Relaxed surfaces of NiTe3 (Pnnm)

Miller indices refer to the conventional cell with roughly a = 5.4 Å, b = 6.4 Å, c = 11.7 Å. A slab's termination, or an adsorbate's site, needn't be the most stable one. Unless it was free, the lattice is the bulk crystal's, which may come from another functional.

A (001) slab (8 Ni and 24 Te atoms), relaxed in r2SCAN+rVV10:
32
Lattice="6.4039 0 0 0 10.7467 0 0 0 25.8865" pbc="T T F"
Te 2.376 4.28 7.478
Te 4.028 6.466 7.478
Te 5.545 3.742 9.016
Te 0.859 7.004 9.016
Te 0.97 1.541 9.095
Te 5.434 9.206 9.095
Ni 3.189 2.797 9.362
Ni 3.215 7.95 9.362
Ni 0 5.373 10.947
Ni 0 0 10.968
Te 4.074 1.128 10.994
Te 2.33 9.618 10.994
Te 2.315 4.306 11.175
Te 4.089 6.441 11.175
Te 5.565 3.872 12.928
Te 0.839 6.875 12.928
Te 0.839 1.501 12.958
Te 5.565 9.245 12.958
Te 4.089 1.067 14.711
Te 2.315 9.679 14.711
Ni 0 0 14.939
Te 2.33 4.245 14.893
Ni 0 5.373 14.918
Te 4.074 6.502 14.893
Ni 3.215 2.576 16.525
Ni 3.189 8.17 16.525
Te 5.434 3.833 16.792
Te 0.97 6.914 16.792
Te 0.859 1.631 16.871
Te 5.545 9.116 16.871
Te 4.028 1.093 18.409
Te 2.376 9.654 18.409

A (001) slab (4 Ni and 12 Te atoms), relaxed in r2SCAN+rVV10 with the first 5 atoms held:
16
Lattice="5.3733 0 0 0 6.4039 0 0 0 23.9387" pbc="T T F"
Te 1.188 2.377 10.995
Te 4.185 4.027 10.995
Te 3.809 0.859 12.943
Te 1.564 5.545 12.943
Ni 2.687 3.202 12.971
Te 1.049 2.22 7.123
Te 4.325 4.183 7.123
Ni 0 0 7.611
Ni 2.687 3.202 8.978
Te 3.758 0.916 9.13
Te 1.615 5.488 9.13
Ni 0 0 14.802
Te 1.124 2.339 14.872
Te 4.249 4.064 14.872
Te 3.812 0.763 16.736
Te 1.561 5.64 16.736

A (103) slab (16 Ni and 48 Te atoms), relaxed in r2SCAN+rVV10:
64
Lattice="6.4039 0 0 0 19.8754 0 0 0 25.0795" pbc="T T F"
Te 5.417 0.046 7.186
Te 4.099 3.284 7.166
Te 4.188 9.983 7.186
Te 5.506 13.222 7.166
Te 5.586 6.685 7.361
Te 4.02 16.623 7.361
Ni 6.214 2.308 8.022
Ni 3.392 12.246 8.022
Ni 6.396 9.034 8.101
Ni 3.209 18.972 8.101
Te 2.236 1.44 8.185
Te 0.966 11.377 8.185
Te 2.35 8.154 8.403
Te 0.852 18.092 8.403
Te 0.786 4.668 8.462
Te 2.416 14.606 8.462
Te 4.059 5.496 10.229
Te 5.547 15.434 10.229
Te 5.548 2.221 10.445
Te 4.057 12.158 10.445
Te 5.53 8.874 10.457
Te 4.076 18.812 10.457
Ni 3.193 7.895 10.909
Ni 0.009 17.833 10.909
Ni 6.384 4.601 10.997
Ni 3.222 14.539 10.997
Te 2.349 3.685 11.614
Te 0.88 6.991 11.615
Te 0.853 13.623 11.614
Te 2.322 16.929 11.615
Te 0.864 0.328 11.721
Te 2.337 10.266 11.721
Te 4.066 7.695 13.358
Te 5.539 17.632 13.358
Te 4.082 1.031 13.465
Te 5.551 4.337 13.466
Te 5.524 10.969 13.465
Te 4.055 14.275 13.466
Ni 3.182 3.422 14.083
Ni 0.02 13.36 14.083
Ni 6.395 0.128 14.17
Ni 3.211 10.065 14.17
Te 2.347 5.802 14.635
Te 0.874 9.086 14.623
Te 0.855 15.74 14.635
Te 2.328 19.024 14.623
Te 0.857 2.527 14.851
Te 2.345 12.464 14.851
Te 3.988 3.354 16.617
Te 5.618 13.292 16.617
Te 4.054 9.806 16.677
Te 5.552 19.744 16.677
Te 5.438 6.583 16.894
Te 4.168 16.521 16.894
Ni 0.007 8.926 16.978
Ni 3.195 18.864 16.978
Ni 3.012 5.714 17.057
Ni 0.19 15.652 17.057
Te 2.384 1.338 17.718
Te 0.818 11.276 17.718
Te 0.897 4.738 17.914
Te 2.215 7.977 17.894
Te 2.304 14.676 17.914
Te 0.986 17.915 17.894

A (102) slab (12 Ni and 36 Te atoms), relaxed in r2SCAN+rVV10:
48
Lattice="6.4039 0 0 0 15.8325 0 0 0 26.4445" pbc="T T F"
Te 4.176 0.09 7.413
Te 5.398 12.523 7.819
Te 0.503 1.419 8.122
Ni 6.217 14.819 8.283
Te 2.213 14.092 8.531
Te 4.002 9.379 8.634
Te 5.429 5.927 8.901
Ni 3.184 11.801 8.894
Te 0.844 10.995 9.363
Te 3.994 2.964 9.692
Ni 3.294 5.344 10.109
Te 2.372 7.722 10.157
Te 0.871 4.551 10.489
Ni 6.299 2.039 10.564
Te 5.416 15.411 10.594
Te 4.074 12.208 11.216
Te 2.288 1.33 11.319
Te 5.537 8.856 11.736
Ni 0.009 11.357 11.869
Te 0.871 13.855 12.159
Te 4.068 5.684 12.47
Ni 3.217 8.139 12.671
Te 2.321 10.602 12.754
Te 5.534 2.42 12.996
Te 0.87 7.362 13.448
Te 4.082 15.012 13.69
Ni 3.187 1.642 13.773
Te 2.336 4.097 13.974
Te 5.533 11.759 14.285
Ni 6.395 14.256 14.575
Te 0.866 0.925 14.709
Te 4.116 8.451 15.126
Te 2.329 13.406 15.228
Ni 0.105 7.742 15.881
Te 0.988 10.202 15.85
Te 5.533 5.23 15.956
Te 4.032 2.059 16.288
Ni 3.11 4.437 16.336
Te 2.41 6.817 16.752
Te 5.559 14.618 17.081
Te 0.975 3.854 17.544
Ni 3.22 13.813 17.551
Te 2.402 0.402 17.81
Te 4.191 11.522 17.913
Ni 0.187 10.795 18.161
Te 5.9 8.362 18.322
Te 1.006 13.09 18.626
Te 2.228 9.691 19.032

A (101) slab (12 Ni and 36 Te atoms), relaxed in r2SCAN+rVV10:
48
Lattice="6.4039 0 0 0 12.8081 0 0 0 27.6873" pbc="T T F"
Te 4.287 1.928 7.249
Te 5.319 8.332 7.249
Te 0.572 3.516 7.591
Te 2.63 9.92 7.591
Ni 6.321 1.246 8.501
Ni 3.285 7.65 8.501
Te 4.015 5.291 8.7
Te 5.59 11.695 8.7
Te 2.321 0.721 8.998
Te 0.881 7.125 8.998
Ni 6.338 4.767 9.767
Ni 3.267 11.171 9.767
Te 5.496 2.425 10.566
Te 4.11 8.829 10.566
Te 2.291 4.312 10.727
Te 0.911 10.716 10.727
Te 5.527 5.899 11.937
Te 4.079 12.303 11.937
Te 0.85 1.452 12.558
Te 2.352 7.856 12.558
Ni 3.183 5.382 12.929
Ni 0.019 11.786 12.929
Te 4.045 3.012 13.681
Te 5.56 9.416 13.681
Te 0.844 4.929 14.007
Te 2.358 11.333 14.007
Ni 6.385 2.559 14.758
Ni 3.221 8.963 14.758
Te 5.554 0.085 15.129
Te 4.052 6.489 15.129
Te 2.325 2.042 15.751
Te 0.877 8.446 15.751
Te 5.493 3.629 16.96
Te 4.113 10.033 16.96
Te 2.294 5.516 17.121
Te 0.908 11.92 17.121
Ni 3.137 3.174 17.92
Ni 0.065 9.578 17.92
Te 4.083 0.816 18.69
Te 5.522 7.22 18.69
Te 0.813 2.65 18.988
Te 2.389 9.054 18.988
Ni 0.083 0.291 19.186
Ni 3.119 6.695 19.186
Te 3.774 4.425 20.096
Te 5.832 10.829 20.096
Te 1.085 6.013 20.439
Te 2.117 12.417 20.439

A (011) slab (8 Ni and 24 Te atoms), relaxed in r2SCAN+rVV10:
32
Lattice="5.3733 0 0 0 13.2735 0 0 0 25.103" pbc="T T F"
Te 1.643 0.322 7.268
Te 1.044 6.959 7.268
Te 3.781 1.571 8.571
Te 4.279 8.207 8.571
Te 1.353 4.185 8.853
Te 1.333 10.822 8.853
Ni 2.642 6.301 9.105
Ni 0.045 12.938 9.105
Te 4.25 4.875 10.349
Te 3.81 11.512 10.349
Ni 2.755 2.784 10.661
Ni 5.305 9.421 10.661
Te 1.199 0.805 11.014
Te 1.488 7.442 11.014
Te 4.361 1.657 12.482
Te 3.699 8.293 12.482
Te 1.674 4.065 12.621
Te 1.013 10.702 12.621
Te 3.886 4.916 14.089
Te 4.174 11.553 14.089
Ni 0.068 2.937 14.442
Ni 2.619 9.574 14.442
Te 1.563 0.847 14.754
Te 1.124 7.484 14.754
Ni 2.731 6.057 15.998
Ni 5.329 12.694 15.998
Te 4.04 1.536 16.25
Te 4.02 8.173 16.25
Te 1.094 4.151 16.533
Te 1.592 10.788 16.533
Te 4.33 5.399 17.835
Te 3.73 12.036 17.835
